Relaxed crystal structures

Zr4Ga3Ge (Pmma), relaxed in r2SCAN:
{"group": "Pmma", "cell": {"a": 3.836, "b": 3.906, "c": 20.4}, "sites": [["Ge", "2e", 0.25, 0, 0.0444], ["Ga", "2f", 0.25, 0.5, 0.2898], ["Ga", "2e", 0.25, 0, 0.5403], ["Ga", "2f", 0.25, 0.5, 0.7914], ["Zr", "2e", 0.25, 0, 0.1787], ["Zr", "2f", 0.25, 0.5, 0.4279], ["Zr", "2e", 0.25, 0, 0.6787], ["Zr", "2f", 0.25, 0.5, 0.9297]]}
